Relaxed structures: Pm-3m Sr3BiN(110) on F-43m InP(110)

2 cells of Sr3BiN(110) on 3 of InP(110), with [1-10] along [1-1-2]; the film is strained by −2.1% and −2.1% in the plane and +1.1% along its normal. The learned potential PET-MAD placed the film on the substrate, for up to three pairs of terminations. DFT then relaxed up to 6 Å on each side of the interface, with the rest of the substrate held and the rest of the film rigid, and the same atoms of each slab alone.

The interface (12 Bi, 33 In, 12 N, 33 P and 36 Sr atoms), relaxed in r2SCAN+rVV10:
126
Lattice="4.162 5.886 0 -8.3241 5.886 0 0 0 60.48" pbc="T T F"
P -2.083 4.235 7.889
P 2.079 4.235 7.889
P -2.083 10.121 7.889
In -4.165 5.468 8.55
In -0.003 5.468 8.55
In -4.165 11.354 8.55
In -2.078 2.93 10.109
In -6.24 8.816 10.109
In -2.078 8.816 10.109
P 0.002 1.466 10.209
P -4.16 7.352 10.209
P 0.002 7.352 10.209
P -2.08 4.383 12.243
P 2.082 4.383 12.243
P -2.08 10.269 12.243
In -4.16 5.865 12.303
In 0.002 5.865 12.303
In -4.16 11.752 12.303
P 0 1.472 14.349
In -2.081 2.943 14.349
In 2.081 2.943 14.349
P -4.162 7.357 14.349
P 0 7.357 14.349
In -2.081 8.829 14.349
In 0 0 16.43
P -6.243 4.414 16.43
P -2.081 4.415 16.43
P 2.081 4.415 16.43
In -4.162 5.886 16.43
In 0 5.886 16.43
P 0 1.472 18.511
In -2.081 2.943 18.511
In 2.081 2.943 18.511
P -4.162 7.357 18.511
P 0 7.357 18.511
In -2.081 8.829 18.511
In 0 0 20.592
P -6.243 4.414 20.592
P -2.081 4.415 20.592
P 2.081 4.415 20.592
In -4.162 5.886 20.592
In 0 5.886 20.592
P 0 1.472 22.673
In -2.081 2.943 22.673
In 2.081 2.943 22.673
P -4.162 7.357 22.673
P 0 7.357 22.673
In -2.081 8.829 22.673
P -6.278 4.45 24.701
In -4.149 5.821 24.653
In 0.023 5.881 24.748
P -2.049 4.38 24.807
P 2.061 4.383 24.782
In -0.055 0.054 24.871
P -4.225 7.504 26.576
In -2.033 8.773 26.692
P 0.075 7.361 26.832
In 1.925 2.957 26.914
In -2.01 2.974 26.98
P -0.054 1.322 27.152
In -4.249 5.655 28.159
P -1.998 10.039 28.834
In 0.105 5.844 28.895
P -2.166 4.598 29.065
P 1.944 4.076 29.178
In -4.168 11.268 29.303
Sr -0.806 2.598 30.873
Sr -4.952 5.002 31.322
Sr -5.773 8.61 32.106
Sr -1.618 5.75 32.237
Bi -8.009 5.664 32.443
N 0.202 3.923 32.579
N -3.946 6.832 32.608
Bi 0.46 8.373 32.791
Sr 1.399 5.49 34.239
Sr -2.757 8.514 34.217
Sr -0.672 2.632 34.466
Sr -4.75 5.644 34.603
N -1.788 9.914 36.234
Bi -1.744 5.498 36.311
N 2.411 6.931 36.268
Sr 0.3 8.381 36.255
Bi -5.909 8.464 36.276
Sr -3.863 11.359 36.301
Sr -0.726 2.537 38.111
Sr -4.888 5.48 38.111
Sr 1.355 5.48 38.111
Sr -2.807 8.423 38.111
N 0.314 4.008 39.973
Sr -1.767 5.48 39.973
N -3.848 6.951 39.973
Sr -5.929 8.423 39.973
Bi 0.314 8.423 39.973
Bi -3.848 11.366 39.973
Sr -0.726 2.537 41.836
Sr -4.888 5.48 41.836
Sr 1.355 5.48 41.836
Sr -2.807 8.423 41.836
Bi -1.767 5.48 43.699
N 2.395 6.951 43.699
Bi -5.929 8.423 43.699
Sr 0.314 8.423 43.699
N -1.767 9.894 43.699
Sr -3.848 11.366 43.699
Sr -0.726 2.537 45.561
Sr -4.888 5.48 45.561
Sr 1.355 5.48 45.561
Sr -2.807 8.423 45.561
N 0.314 4.008 47.424
Sr -1.767 5.48 47.424
N -3.848 6.951 47.424
Sr -5.929 8.423 47.424
Bi 0.314 8.423 47.424
Bi -3.848 11.366 47.424
Sr 1.421 5.577 49.148
Sr -2.741 8.52 49.148
Sr -0.678 2.603 49.423
Sr -4.84 5.546 49.423
Bi -1.716 5.553 50.985
Bi -5.878 8.495 50.985
N 2.268 6.771 51.194
N -1.894 9.714 51.194
Sr -3.705 2.738 51.336
Sr -7.867 5.681 51.336
Sr 1.179 5.232 52.572
Sr -2.983 8.175 52.572

The strained slab of Pm-3m Sr3BiN(110) alone (12 Bi, 12 N and 36 Sr atoms), relaxed in r2SCAN+rVV10:
60
Lattice="4.162 5.886 0 -8.3241 5.886 0 0 0 34.56" pbc="T T F"
Sr -0.942 2.259 6.545
Sr -5.104 5.201 6.545
N 0.154 3.808 7.942
Sr -1.658 5.66 7.861
N -4.009 6.75 7.941
Sr -5.82 8.602 7.863
Bi 0.357 8.509 8.122
Bi -3.805 11.453 8.122
Sr 1.394 5.56 9.704
Sr -2.768 8.503 9.705
Sr -0.676 2.634 9.979
Sr -4.837 5.576 9.979
Bi -1.755 5.521 11.686
N 2.367 6.935 11.683
Sr 0.287 8.408 11.704
Bi -5.917 8.464 11.686
N -1.795 9.877 11.683
Sr -3.875 11.351 11.703
Sr -0.747 2.531 13.546
Sr -4.909 5.474 13.546
Sr 1.334 5.474 13.546
Sr -2.827 8.417 13.546
N 0.294 4.003 15.409
Sr -1.787 5.474 15.409
N -3.868 6.946 15.409
Sr -5.949 8.417 15.409
Bi 0.294 8.417 15.409
Bi -3.868 11.36 15.409
Sr -0.747 2.531 17.271
Sr -4.909 5.474 17.271
Sr 1.334 5.474 17.271
Sr -2.827 8.417 17.271
Bi -1.787 5.474 19.134
N 2.375 6.946 19.134
Bi -5.949 8.417 19.134
Sr 0.294 8.417 19.134
N -1.787 9.889 19.134
Sr -3.868 11.36 19.134
Sr -0.747 2.531 20.997
Sr -4.909 5.474 20.997
Sr 1.334 5.474 20.997
Sr -2.827 8.417 20.997
N 0.294 4.003 22.859
Sr -1.787 5.474 22.859
N -3.868 6.946 22.859
Sr -5.949 8.417 22.859
Bi 0.294 8.417 22.859
Bi -3.868 11.36 22.859
Sr 1.401 5.571 24.583
Sr -2.761 8.514 24.583
Sr -0.699 2.597 24.859
Sr -4.861 5.54 24.859
Bi -1.736 5.547 26.42
Bi -5.898 8.49 26.42
N 2.248 6.765 26.63
N -1.914 9.708 26.63
Sr -3.725 2.732 26.771
Sr -7.887 5.675 26.771
Sr 1.159 5.226 28.007
Sr -3.003 8.169 28.007
